Relaxed point defects in Y3RhGa3 (Cmcm)

Each is one defect in a periodic cell, named by the atoms that it adds and removes. Nearby atoms may have rearranged, and its site needn't be the most stable one. Unless it was free, the lattice is the bulk crystal's, which may come from another functional.

One Ga vacancy (Ga29Rh10Y30), relaxed in r2SCAN:
69
Lattice="0 -10.7453 0 -9.997 5.3727 0 0 0 -14.0234" pbc="T T T"
Ga -6.001 -5.386 -14.018
Ga -1.975 -5.362 -13.985
Ga -8.022 0.011 -13.985
Ga -3.996 -0.014 -14.018
Ga 0 -0.016 -13.986
Ga -7.995 -4.485 -12.685
Ga -3.997 -4.482 -12.698
Ga -6 0.891 -12.698
Ga -2.002 0.888 -12.685
Y -3.985 -7.558 -12.501
Y 0 -7.545 -12.516
Y -6.012 -2.185 -12.501
Y -1.997 -2.229 -12.468
Y -8 3.144 -12.468
Y 0 -10.649 -10.531
Rh -1.987 -8.349 -10.525
Y -5.998 -5.271 -10.522
Y -2.013 -5.239 -10.515
Rh -8.01 -2.977 -10.525
Rh -4 -2.991 -10.52
Rh 0 -3.003 -10.47
Y -7.984 0.133 -10.515
Y -3.999 0.102 -10.522
Rh -5.997 2.382 -10.52
Y -3.994 -7.556 -8.533
Y 0 -7.553 -8.549
Y -6.003 -2.184 -8.533
Y -2.001 -2.193 -8.528
Y -7.996 3.18 -8.528
Ga -7.997 -4.473 -8.353
Ga -2 0.9 -8.353
Ga -4 -4.464 -8.338
Ga 0 -4.484 -8.337
Ga -5.997 0.909 -8.338
Ga 0 -10.711 -7.011
Ga -6 -5.356 -7.007
Ga -2.002 -5.387 -7.013
Ga -7.995 -0.015 -7.013
Ga -3.997 0.017 -7.007
Ga -8 -6.234 -5.674
Ga -4.001 -6.233 -5.663
Ga 0 -6.241 -5.67
Ga -5.996 -0.86 -5.663
Ga -1.997 -0.861 -5.674
Y -1.998 -8.519 -5.479
Y 0 -3.153 -5.494
Y -7.999 -3.147 -5.479
Y -3.993 -3.145 -5.477
Y -6.004 2.227 -5.477
Rh -4.007 -7.713 -3.505
Rh 0 -7.652 -3.466
Y -6.004 -5.441 -3.485
Y -1.997 -5.431 -3.479
Rh -5.99 -2.34 -3.505
Rh -1.961 -2.335 -3.495
Y -8 -0.058 -3.479
Y -3.993 -0.068 -3.485
Y 0 -0.073 -3.492
Rh -8.036 3.037 -3.495
Y -2.005 -8.513 -1.513
Y 0 -3.171 -1.456
Y -7.992 -3.14 -1.513
Y -3.973 -3.145 -1.513
Y -6.024 2.228 -1.513
Ga -8.012 -6.243 -1.307
Ga -3.984 -6.23 -1.322
Ga 0 -6.209 -1.275
Ga -6.013 -0.857 -1.322
Ga -1.985 -0.871 -1.307
